Relaxed structures from a DFT study of these cases:
- tetraisopropoxohafnium adsorbed on a full inhibitor layer of aniline (bound by aniline → C6H6N* + ½ H2; 5.4 per nm²) on bare Cu(111)
- the reaction [C6H6N]* + Hf(OiPr)4 → OiPr* + [C6H6N]Hf(OiPr)3 (Hf(OiPr)4 = tetraisopropoxohafnium) at a full inhibitor layer of aniline (bound by aniline → C6H6N* + ½ H2; 5.4 per nm²) on bare Cu(111)
- the reaction Hf(OiPr)4 → C12H27HfO4* + H* (by C-H scission; Hf(OiPr)4 = tetraisopropoxohafnium) at a full inhibitor layer of aniline (bound by aniline → C6H6N* + ½ H2; 5.4 per nm²) on bare Cu(111)
- tetraisopropoxohafnium adsorbed on a full inhibitor layer of aniline (bound by aniline → C6H6N* + ½ H2; 5.4 per nm²), less one molecule per cell, on bare Cu(111)
- the reaction Hf(OiPr)4 → C12H27HfO4* + H* (by C-H scission; Hf(OiPr)4 = tetraisopropoxohafnium) at a full inhibitor layer of aniline (bound by aniline → C6H6N* + ½ H2; 5.4 per nm²), less one molecule per cell, on bare Cu(111)
- the reaction [C6H6N]* + Hf(OiPr)4 → OiPr* + [C6H6N]Hf(OiPr)3 (Hf(OiPr)4 = tetraisopropoxohafnium) at a full inhibitor layer of aniline (bound by aniline → C6H6N* + ½ H2; 5.4 per nm²), less one molecule per cell, on bare Cu(111)
- the reaction Hf(OiPr)4 → Hf(OiPr)3* + OiPr* (Hf(OiPr)4 = tetraisopropoxohafnium) at a full inhibitor layer of aniline (bound by aniline → C6H6N* + ½ H2; 5.4 per nm²), less one molecule per cell, on bare Cu(111)

They can include metastable forms and reference structures, such as a clean host or a free molecule. Learned potentials proposed many of the starting structures, and made any amorphous part.

A slab (C45Cu108H49N7O), relaxed in r2SCAN+rVV10 with the first 54 atoms held:
210
Lattice="13.0813 0 0 -6.5407 11.3288 0 0 0 32.5" pbc="T T F"
Cu 2.907 0 6
Cu 7.267 0 6
Cu 11.628 0 6
Cu 0.727 1.259 6
Cu 5.087 1.259 6
Cu 9.448 1.259 6
Cu -1.454 2.518 6
Cu 2.907 2.518 6
Cu 7.267 2.518 6
Cu 0.727 3.776 6
Cu 5.087 3.776 6
Cu 9.448 3.776 6
Cu -1.454 5.035 6
Cu 2.907 5.035 6
Cu 7.267 5.035 6
Cu -3.634 6.294 6
Cu 0.727 6.294 6
Cu 5.087 6.294 6
Cu -1.454 7.553 6
Cu 2.907 7.553 6
Cu 7.267 7.553 6
Cu -3.634 8.811 6
Cu 0.727 8.811 6
Cu 5.087 8.811 6
Cu -5.814 10.07 6
Cu -1.453 10.07 6
Cu 2.907 10.07 6
Cu 1.454 0 8.056
Cu 5.814 0 8.056
Cu 10.174 0 8.056
Cu -0.727 1.259 8.056
Cu 3.634 1.259 8.056
Cu 7.994 1.259 8.056
Cu 1.454 2.518 8.056
Cu 5.814 2.518 8.056
Cu 10.174 2.518 8.056
Cu -0.727 3.776 8.056
Cu 3.634 3.776 8.056
Cu 7.994 3.776 8.056
Cu -2.907 5.035 8.056
Cu 1.454 5.035 8.056
Cu 5.814 5.035 8.056
Cu -0.727 6.294 8.056
Cu 3.634 6.294 8.056
Cu 7.994 6.294 8.056
Cu -2.907 7.553 8.056
Cu 1.454 7.553 8.056
Cu 5.814 7.553 8.056
Cu -5.087 8.811 8.056
Cu -0.727 8.811 8.056
Cu 3.634 8.811 8.056
Cu -2.907 10.07 8.056
Cu 1.454 10.07 8.056
Cu 5.814 10.07 8.056
Cu 8.699 0.04 10.107
Cu 6.518 1.223 10.075
Cu 10.886 1.247 10.112
Cu 4.346 2.489 10.097
Cu 8.723 2.509 10.069
Cu -2.149 3.745 10.076
Cu 2.181 3.761 10.119
Cu 6.488 3.755 10.092
Cu 0.014 5.032 10.092
Cu 4.318 4.996 10.142
Cu 8.723 5.051 10.066
Cu -2.207 6.284 10.108
Cu 2.182 6.305 10.128
Cu 6.54 6.29 10.088
Cu 0.017 7.528 10.123
Cu 4.348 7.537 10.083
Cu 8.714 7.549 10.105
Cu -2.145 8.803 10.073
Cu 2.156 8.795 10.087
Cu 4.374 10.035 10.07
Cu -4.349 10.08 10.082
Cu -0.018 10.053 10.079
Cu -6.526 11.316 10.094
Cu 2.188 1.268 10.171
Cu -0.017 2.451 10.174
Cu 6.526 8.75 10.159
Cu -2.209 11.277 10.179
Cu 7.276 2.472 12.049
Cu 9.436 3.834 11.985
Cu 7.258 4.957 12.036
Cu -3.538 8.865 12.008
Cu 2.901 10.149 11.986
Cu 5.098 1.224 12.071
Cu 0.69 3.728 12.077
Cu -1.456 5.027 12.088
Cu 5.104 6.242 12.055
Cu -1.454 7.522 12.078
Cu 2.968 7.643 12.138
Cu 0.711 8.808 12.145
Cu 7.292 9.987 12.059
Cu 5.112 11.277 12.06
Cu 7.227 0.002 12.152
Cu 2.972 2.576 12.202
Cu 2.819 5.124 12.185
Cu -3.589 6.309 12.241
Cu 0.679 6.306 12.246
Cu 5.138 8.775 12.244
Cu 2.875 0.01 12.257
Cu 0.706 1.191 12.293
Cu 9.446 1.253 12.254
Cu 11.62 2.505 12.253
Cu 5.125 3.737 12.266
Cu 7.297 7.443 12.271
H -1.023 9.879 13.43
N -0.023 10.078 13.483
N 10.304 2.253 13.766
N 1.839 5.869 13.826
N 3.865 8.479 13.783
N 1.809 0.634 13.895
H 9.785 3.117 13.947
N 3.988 3.301 13.872
N 8.463 6.909 13.861
H 7.083 4.563 13.97
H 3.391 9.362 13.984
H 7.157 9.502 13.985
H 0.808 3.373 14.096
H 3.553 4.189 14.119
H 2.284 6.736 14.118
H 2.233 1.492 14.242
H -4.223 7.777 14.218
H 5.024 0.821 14.266
H 5.222 6.182 14.358
H 4.954 11.231 14.443
H 8.127 0.541 14.587
C 0.406 10.089 14.824
C 7.641 4.826 14.877
C 8.357 6.029 14.945
C -5.552 9.889 14.941
C 10.697 1.818 15.042
C 0.862 3.958 15.02
C 1.373 5.258 15
C 4.179 7.946 15.046
C -4.985 11.164 15.019
C 4.265 2.661 15.085
C 4.777 1.373 15.176
C 4.877 6.749 15.225
C 11.292 0.578 15.277
C 1.246 11.108 15.286
H -0.629 8.283 15.372
C -0.027 9.112 15.735
H 6.954 3.064 15.879
H 10.091 3.664 15.944
C 7.516 3.991 15.977
H 6.919 8.113 15.956
C 10.477 2.671 16.132
C 7.373 9.089 16.061
H 3.227 9.572 16.06
H 0.091 2.345 16.185
C 0.465 3.359 16.204
H 3.53 4.33 16.246
C 1.461 5.944 16.221
C 8.961 6.345 16.175
H 1.865 6.949 16.233
C 3.772 8.647 16.189
C 1.882 0.303 16.301
C 3.94 3.329 16.297
H -3.542 7.26 16.254
C 4.884 0.713 16.417
H 2.259 1.311 16.406
H -1.552 10.961 16.414
C 5.17 6.298 16.506
C 11.624 0.204 16.571
H 5.728 5.383 16.628
C 1.591 11.197 16.636
H 5.55 10.575 16.738
H 8.84 0.621 16.969
C 0.313 9.195 17.078
C 8.068 4.346 17.202
C 8.793 5.531 17.286
C -5.311 9.542 17.315
C 10.763 2.272 17.425
C 0.565 4.045 17.409
C 1.065 5.343 17.406
C -4.806 10.832 17.423
C 4.094 2.731 17.52
C 4.072 8.196 17.462
C 1.104 10.245 17.546
Cu 6.556 1.099 17.599
C 4.551 1.395 17.617
C 4.776 7.011 17.632
C 11.343 1.031 17.654
H -0.038 8.433 17.763
H 7.976 3.663 18.039
H 10.536 2.937 18.249
H 9.257 5.819 18.223
H 7.651 8.907 18.185
H 0.251 3.571 18.331
H 1.16 5.896 18.334
H 3.755 8.784 18.317
H 3.807 3.27 18.416
H -4.529 11.231 18.392
H 4.375 0.839 18.532
H 5.025 6.644 18.62
H 1.392 10.31 18.589
H 11.581 0.708 18.661
O 7.678 1.692 18.938
H 6.501 3.139 19.838
C 7.211 2.325 20.092
H 8.893 3.69 20.185
H 5.633 0.894 20.483
C 8.396 2.954 20.821
C 6.482 1.342 21.006
H 9.123 2.175 21.067
H 7.165 0.537 21.291
H 8.085 3.45 21.744
H 6.111 1.824 21.915

A molecule (C15H27HfNO3), relaxed in r2SCAN+rVV10:
47
C15H27HfNO3
N 0.388 -0.19 -1.555
C 0.866 -1.467 -1.795
C 1.143 -2.333 -0.723
C 1.621 -3.615 -0.946
C 1.839 -4.078 -2.239
C 1.569 -3.231 -3.308
C 1.091 -1.947 -3.095
H 0.239 0.321 -2.417
H 0.982 -1.995 0.298
H 1.825 -4.258 -0.098
H 2.213 -5.079 -2.41
H 1.733 -3.572 -4.324
H 0.885 -1.296 -3.939
Hf -0.026 0.708 0.261
C 3.402 -0.603 2.012
C 2.876 0.813 1.849
C 3.774 1.659 0.962
O 1.58 0.772 1.302
H 2.726 -1.192 2.633
H 4.388 -0.598 2.482
H 3.483 -1.085 1.035
H 2.803 1.284 2.839
H 3.362 2.663 0.848
H 3.853 1.202 -0.027
H 4.776 1.741 1.387
C -3.469 -0.565 2.202
C -2.288 -1.298 1.589
C -2.695 -2.168 0.412
O -1.324 -0.361 1.168
H -3.943 0.071 1.45
H -3.141 0.064 3.03
H -4.212 -1.272 2.575
H -1.822 -1.929 2.359
H -3.162 -1.553 -0.36
H -1.823 -2.66 -0.021
H -3.409 -2.933 0.724
C -2.852 3.299 0.352
C -1.493 3.595 -0.26
C -1.602 4.067 -1.699
O -0.687 2.44 -0.214
H -2.742 2.938 1.376
H -3.362 2.529 -0.231
H -3.477 4.194 0.365
H -0.994 4.374 0.333
H -0.611 4.252 -2.116
H -2.183 4.988 -1.762
H -2.096 3.304 -2.305

A slab (C54Cu108H70HfN7O4), relaxed in r2SCAN+rVV10 with the first 54 atoms held:
244
Lattice="13.0813 0 0 -6.5407 11.3288 0 0 0 32.5" pbc="T T F"
Cu 2.907 0 6
Cu 7.267 0 6
Cu 11.628 0 6
Cu 0.727 1.259 6
Cu 5.087 1.259 6
Cu 9.448 1.259 6
Cu -1.454 2.518 6
Cu 2.907 2.518 6
Cu 7.267 2.518 6
Cu 0.727 3.776 6
Cu 5.087 3.776 6
Cu 9.448 3.776 6
Cu -1.454 5.035 6
Cu 2.907 5.035 6
Cu 7.267 5.035 6
Cu -3.634 6.294 6
Cu 0.727 6.294 6
Cu 5.087 6.294 6
Cu -1.454 7.553 6
Cu 2.907 7.553 6
Cu 7.267 7.553 6
Cu -3.634 8.811 6
Cu 0.727 8.811 6
Cu 5.087 8.811 6
Cu -5.814 10.07 6
Cu -1.453 10.07 6
Cu 2.907 10.07 6
Cu 1.454 0 8.056
Cu 5.814 0 8.056
Cu 10.174 0 8.056
Cu -0.727 1.259 8.056
Cu 3.634 1.259 8.056
Cu 7.994 1.259 8.056
Cu 1.454 2.518 8.056
Cu 5.814 2.518 8.056
Cu 10.174 2.518 8.056
Cu -0.727 3.776 8.056
Cu 3.634 3.776 8.056
Cu 7.994 3.776 8.056
Cu -2.907 5.035 8.056
Cu 1.454 5.035 8.056
Cu 5.814 5.035 8.056
Cu -0.727 6.294 8.056
Cu 3.634 6.294 8.056
Cu 7.994 6.294 8.056
Cu -2.907 7.553 8.056
Cu 1.454 7.553 8.056
Cu 5.814 7.553 8.056
Cu -5.087 8.811 8.056
Cu -0.727 8.811 8.056
Cu 3.634 8.811 8.056
Cu -2.907 10.07 8.056
Cu 1.454 10.07 8.056
Cu 5.814 10.07 8.056
Cu 6.538 1.205 10.099
Cu 10.894 1.226 10.068
Cu 2.173 1.277 10.118
Cu -0.004 2.481 10.102
Cu 4.351 2.497 10.085
Cu 8.712 2.514 10.062
Cu 2.173 3.773 10.104
Cu 6.49 3.752 10.096
Cu 10.904 3.76 10.068
Cu 4.316 5 10.132
Cu 8.731 5.038 10.09
Cu 0.008 5.056 10.086
Cu -2.211 6.292 10.108
Cu 2.185 6.31 10.134
Cu 6.552 6.282 10.089
Cu 4.355 7.535 10.09
Cu -2.183 8.798 10.08
Cu 2.172 8.793 10.109
Cu -0.025 10.047 10.15
Cu 4.387 10.024 10.089
Cu -4.363 10.056 10.115
Cu -6.522 11.315 10.101
Cu -2.225 11.305 10.126
Cu 2.151 11.319 10.07
Cu -4.358 7.562 10.158
Cu 0.03 7.555 10.162
Cu 6.527 8.742 10.175
Cu 7.26 4.941 12.045
Cu 5.108 6.226 12.047
Cu 2.944 10.133 12.007
Cu 5.102 1.212 12.069
Cu 9.452 1.271 12.076
Cu 7.284 2.472 12.059
Cu 11.596 2.486 12.097
Cu 2.951 2.578 12.148
Cu 0.671 3.737 12.057
Cu 9.465 3.737 12.091
Cu -1.478 5.005 12.065
Cu -1.427 7.513 12.079
Cu 7.227 9.997 12.089
Cu 5.086 11.317 12.087
Cu 7.27 0.002 12.249
Cu 2.792 0.09 12.169
Cu 0.665 1.269 12.245
Cu 5.109 3.737 12.241
Cu 2.794 5.094 12.181
Cu -3.601 6.268 12.236
Cu 2.986 7.597 12.173
Cu -3.589 8.828 12.174
Cu -1.495 10.05 12.162
Cu 0.695 6.316 12.253
Cu 7.299 7.416 12.292
Cu 0.793 8.834 12.258
Cu 5.131 8.759 12.29
N 1.794 0.767 13.844
N 3.973 3.263 13.81
H 8.224 4.128 13.85
N 3.978 8.198 13.85
N -2.613 9.634 13.79
H -0.519 4.14 13.942
N 1.65 5.764 13.9
N 8.498 6.82 13.902
N 0.761 10.168 13.865
H 5.354 5.828 14.042
H -5.394 9.497 13.985
H -3.067 10.52 14.017
H 9.561 0.318 14.063
H 3.372 4.034 14.105
H 2.207 1.624 14.205
H 6.257 1.855 14.24
H 2.281 6.483 14.246
H 3.525 9.05 14.179
H -0.163 9.895 14.194
H -1.49 7.202 14.272
H -4.287 7.725 14.261
C 8.398 4.554 14.846
C 1.179 0.109 14.921
C -0.069 4.33 14.922
C -5.687 10.081 14.864
C 4.392 2.629 14.997
C 1.048 5.172 15.018
C 8.504 5.941 14.995
C 5.028 6.271 14.989
C 4.335 7.484 15.007
C -2.257 9.08 15.029
C 1.526 10.411 15.016
C 2.674 11.217 15.006
C 5.599 1.933 15.107
C -1.68 7.813 15.159
H 8.455 2.618 15.741
H -1.555 3.163 15.917
C 8.513 3.685 15.917
H 6.609 8.362 15.862
C 6.822 9.42 15.94
C -0.669 3.776 16.042
C 0.901 0.79 16.115
H 10.786 0.817 16.122
H 2.689 3.33 16.093
H 5.918 4.683 16.115
H -2.926 10.818 16.12
C 9.893 0.203 16.177
H 1.124 1.845 16.185
C 3.612 2.769 16.154
C 5.365 5.613 16.164
C -2.5 9.822 16.2
C 6.019 1.439 16.334
C 1.546 5.426 16.308
C 8.682 6.427 16.301
C 3.998 8.014 16.261
H 3.489 8.963 16.305
H 0.238 9.257 16.296
C 1.106 9.902 16.258
H 6.98 0.951 16.406
H 2.41 6.07 16.423
C -1.392 7.291 16.41
H -0.989 6.293 16.487
H -4.306 7.496 16.464
C 6.558 10.106 17.119
C 0.336 0.13 17.195
C 8.707 4.179 17.201
C -0.156 4.027 17.31
C 4.028 2.263 17.375
C 0.96 4.854 17.428
C 8.783 5.558 17.377
C 5.019 6.151 17.399
C 4.336 7.362 17.436
C -2.195 9.301 17.446
C 1.762 10.248 17.428
C 2.888 11.07 17.403
C 5.244 1.598 17.476
C -1.645 8.028 17.562
H 8.795 3.501 18.043
H 6.11 9.597 17.963
H 0.135 0.682 18.107
H 3.401 2.409 18.248
H -0.627 3.6 18.187
H 5.291 5.632 18.311
H -2.388 9.902 18.328
H 3.41 11.311 18.32
H 5.594 1.214 18.427
H 1.382 5.065 18.405
H 8.947 5.973 18.365
H 4.062 7.816 18.384
H 1.404 9.857 18.373
H -1.418 7.608 18.534
H 7.002 7.578 18.862
H 11.257 1.706 18.999
H 1.276 7.547 19.062
H -4.723 9.565 19.431
H -3.812 8.085 19.748
C 7.124 7.87 19.914
H 3.304 6.268 20
C 11.198 1.56 20.089
H 9.05 1.773 20.126
C 0.927 7.679 20.089
H 0.353 8.606 20.14
C -4.678 8.674 20.059
O 11.144 0.176 20.333
H 0.262 1.663 20.342
H 0.26 6.848 20.335
O 6.022 8.676 20.264
H 9.933 3.291 20.372
H 7.949 5.959 20.52
C 9.927 2.221 20.596
H -0.564 3.218 20.551
H 6.187 6.068 20.646
C -0.637 2.144 20.734
O 2.923 8.831 20.732
C 7.12 6.62 20.778
C 2.915 6.438 21.007
C 2.103 7.725 21.048
H -4.541 8.978 21.1
Hf 4.621 9.714 21.051
H 2.298 5.58 21.287
H 9.845 2.092 21.679
H 3.758 6.49 21.7
H -0.671 1.982 21.815
H 7.212 6.897 21.832
H 1.722 7.868 22.07
O 4.897 9.775 22.945
H -5.89 11.066 23.362
H 7.405 9.33 23.641
C 6.967 10.243 24.046
H 11.552 0.864 24.077
C 5.462 10.091 24.193
C 11.349 0.02 24.741
H 3.728 11.217 24.811
H 5.252 9.255 24.874
H -5.645 10.456 25.009
H 11.736 0.259 25.734

A slab (C54Cu108H70HfN7O4), relaxed in r2SCAN+rVV10 with the first 54 atoms held:
244
Lattice="13.0813 0 0 -6.5407 11.3288 0 0 0 32.5" pbc="T T F"
Cu 2.907 0 6
Cu 7.267 0 6
Cu 11.628 0 6
Cu 0.727 1.259 6
Cu 5.087 1.259 6
Cu 9.448 1.259 6
Cu -1.454 2.518 6
Cu 2.907 2.518 6
Cu 7.267 2.518 6
Cu 0.727 3.776 6
Cu 5.087 3.776 6
Cu 9.448 3.776 6
Cu -1.454 5.035 6
Cu 2.907 5.035 6
Cu 7.267 5.035 6
Cu -3.634 6.294 6
Cu 0.727 6.294 6
Cu 5.087 6.294 6
Cu -1.454 7.553 6
Cu 2.907 7.553 6
Cu 7.267 7.553 6
Cu -3.634 8.811 6
Cu 0.727 8.811 6
Cu 5.087 8.811 6
Cu -5.814 10.07 6
Cu -1.453 10.07 6
Cu 2.907 10.07 6
Cu 1.454 0 8.056
Cu 5.814 0 8.056
Cu 10.174 0 8.056
Cu -0.727 1.259 8.056
Cu 3.634 1.259 8.056
Cu 7.994 1.259 8.056
Cu 1.454 2.518 8.056
Cu 5.814 2.518 8.056
Cu 10.174 2.518 8.056
Cu -0.727 3.776 8.056
Cu 3.634 3.776 8.056
Cu 7.994 3.776 8.056
Cu -2.907 5.035 8.056
Cu 1.454 5.035 8.056
Cu 5.814 5.035 8.056
Cu -0.727 6.294 8.056
Cu 3.634 6.294 8.056
Cu 7.994 6.294 8.056
Cu -2.907 7.553 8.056
Cu 1.454 7.553 8.056
Cu 5.814 7.553 8.056
Cu -5.087 8.811 8.056
Cu -0.727 8.811 8.056
Cu 3.634 8.811 8.056
Cu -2.907 10.07 8.056
Cu 1.454 10.07 8.056
Cu 5.814 10.07 8.056
Cu 0.019 -0.001 10.097
Cu 6.537 1.215 10.105
Cu 10.891 1.227 10.062
Cu 2.18 1.273 10.128
Cu 0.002 2.481 10.101
Cu 4.366 2.501 10.086
Cu 8.706 2.512 10.061
Cu 2.181 3.768 10.106
Cu 10.9 3.758 10.068
Cu 0.014 5.049 10.087
Cu 4.317 5 10.131
Cu 8.71 5.026 10.113
Cu -2.209 6.276 10.112
Cu 2.185 6.307 10.133
Cu 6.547 6.257 10.068
Cu -4.327 7.545 10.123
Cu 4.357 7.538 10.09
Cu -2.181 8.793 10.089
Cu 2.165 8.788 10.111
Cu 6.505 8.796 10.089
Cu -4.354 10.049 10.123
Cu 4.369 10.034 10.086
Cu -2.223 11.303 10.13
Cu 2.141 11.317 10.069
Cu 6.514 3.791 10.167
Cu 0.027 7.55 10.167
Cu -0.032 10.047 10.156
Cu 5.122 6.233 12.034
Cu 7.248 7.551 12.001
Cu 2.931 10.121 12.007
Cu 5.101 1.2 12.074
Cu 9.447 1.252 12.065
Cu 7.29 2.475 12.077
Cu 11.608 2.469 12.092
Cu 0.687 3.717 12.058
Cu 9.481 3.695 12.086
Cu -1.459 4.979 12.069
Cu -1.441 7.483 12.085
Cu 7.213 10.009 12.075
Cu 5.08 11.315 12.08
Cu 2.797 0.061 12.18
Cu 2.962 2.558 12.153
Cu 5.118 3.742 12.241
Cu 2.809 5.086 12.18
Cu 2.983 7.59 12.172
Cu -3.634 8.74 12.23
Cu -1.532 10.022 12.167
Cu 0.672 1.247 12.264
Cu 7.308 4.985 12.266
Cu 9.484 6.219 12.25
Cu 0.698 6.301 12.254
Cu 0.774 8.821 12.265
Cu 5.107 8.774 12.286
Cu 0.715 11.319 12.255
N 3.981 3.25 13.804
N 8.27 5.854 13.819
N -2.634 9.56 13.792
N 1.793 0.691 13.865
H -0.38 4.002 13.946
N 1.695 5.748 13.88
N 3.992 8.142 13.863
N 0.741 10.141 13.869
H 9.665 0.083 13.97
H 5.384 5.781 13.993
H -5.387 9.398 14.014
H -3.103 10.434 14.03
H 3.365 4.002 14.116
H 7.878 6.764 14.063
H 2.205 1.548 14.227
H 6.345 1.989 14.188
H 2.3 6.492 14.219
H -1.544 7.109 14.241
H 3.531 8.981 14.212
H -0.189 9.91 14.215
H 8.718 3.235 14.284
C 0.069 4.224 14.92
C -5.655 9.984 14.899
C 2.765 11.04 14.935
C 1.209 0.015 14.951
C 4.44 2.614 14.976
C 1.133 5.131 15.005
C 8.624 5.253 15.041
C 5.094 6.217 14.953
C 4.381 7.419 15.003
C -2.27 8.992 15.022
C 1.546 10.35 14.996
C 5.689 1.993 15.06
C -1.701 7.72 15.135
C 8.832 3.876 15.161
H -1.325 2.964 15.933
H 6.664 8.267 15.926
H 11.009 0.487 15.971
C -0.486 3.641 16.049
H 6.036 4.622 16.029
C 6.888 9.324 15.995
C 3.665 2.679 16.142
H 2.714 3.195 16.107
C 5.475 5.546 16.108
H 8.61 7.117 16.12
H -2.904 10.729 16.135
C 3.514 11.307 16.072
C 0.966 0.687 16.158
H 1.195 1.74 16.226
C 8.729 6.04 16.196
C -2.487 9.729 16.2
H 7.148 1.071 16.312
C 6.154 1.49 16.265
C 1.623 5.423 16.289
C 4.048 7.908 16.275
H 3.491 8.826 16.349
H 0.186 9.371 16.347
C 1.114 9.921 16.265
C 9.108 3.307 16.395
H 2.447 6.117 16.395
H -0.987 6.189 16.438
C -1.384 7.191 16.375
H 9.239 2.235 16.465
C 6.656 10.004 17.183
C 0.432 0.027 17.254
C 4.123 2.156 17.342
C 0.014 3.935 17.314
C 3.042 10.934 17.325
C 5.377 1.56 17.415
C 1.077 4.829 17.418
C 9.008 5.466 17.424
C 5.15 6.059 17.361
C 4.431 7.247 17.431
C -2.166 9.196 17.438
C 1.836 10.239 17.406
C 9.192 4.093 17.537
C -1.616 7.922 17.536
H 6.232 9.488 18.036
H 0.249 0.577 18.172
H 3.496 2.234 18.224
H -0.424 3.483 18.195
H 3.621 11.139 18.216
H 5.455 5.531 18.257
H 9.097 6.107 18.293
H -2.342 9.79 18.327
H 5.754 1.167 18.352
H 1.493 5.074 18.389
H 4.154 7.671 18.392
H 1.466 9.92 18.373
H 9.397 3.638 18.499
H -1.37 7.495 18.501
H 7.175 7.488 18.92
H 1.22 7.684 18.903
H 11.125 1.722 19.045
H -4.556 9.452 19.575
H -3.637 7.964 19.83
C 1.06 7.585 19.977
C 7.299 7.732 19.984
C 11.153 1.443 20.111
O 11.358 0.052 20.182
H 9.002 1.283 20.228
H 0.474 6.679 20.151
C -4.506 8.534 20.163
H 0.177 1.888 20.313
H 2.97 6.68 20.31
H 0.481 8.445 20.325
O 6.196 8.52 20.37
H 8.104 5.779 20.464
O 3.108 8.712 20.501
C 9.816 1.795 20.745
H 9.629 2.87 20.707
H -0.89 3.251 20.694
H 6.353 5.919 20.672
C 2.382 7.517 20.719
C -0.77 2.168 20.777
C 7.302 6.445 20.791
Hf 4.757 9.617 20.978
H -4.373 8.793 21.217
H 9.815 1.483 21.794
H -0.727 1.904 21.837
H 7.446 6.669 21.851
C 2.191 7.296 22.212
H 1.656 6.363 22.403
H 1.617 8.121 22.641
H 3.156 7.25 22.722
O 4.821 9.755 22.885
H 5.769 7.574 24.044
H 7.059 8.785 23.971
C 5.094 9.614 24.256
H 6.491 11.249 24.344
C 6.123 8.516 24.467
H 11.347 0.391 24.625
H 4.155 9.323 24.75
C 5.554 10.949 24.818
H 6.323 8.367 25.53
H 5.715 10.882 25.895
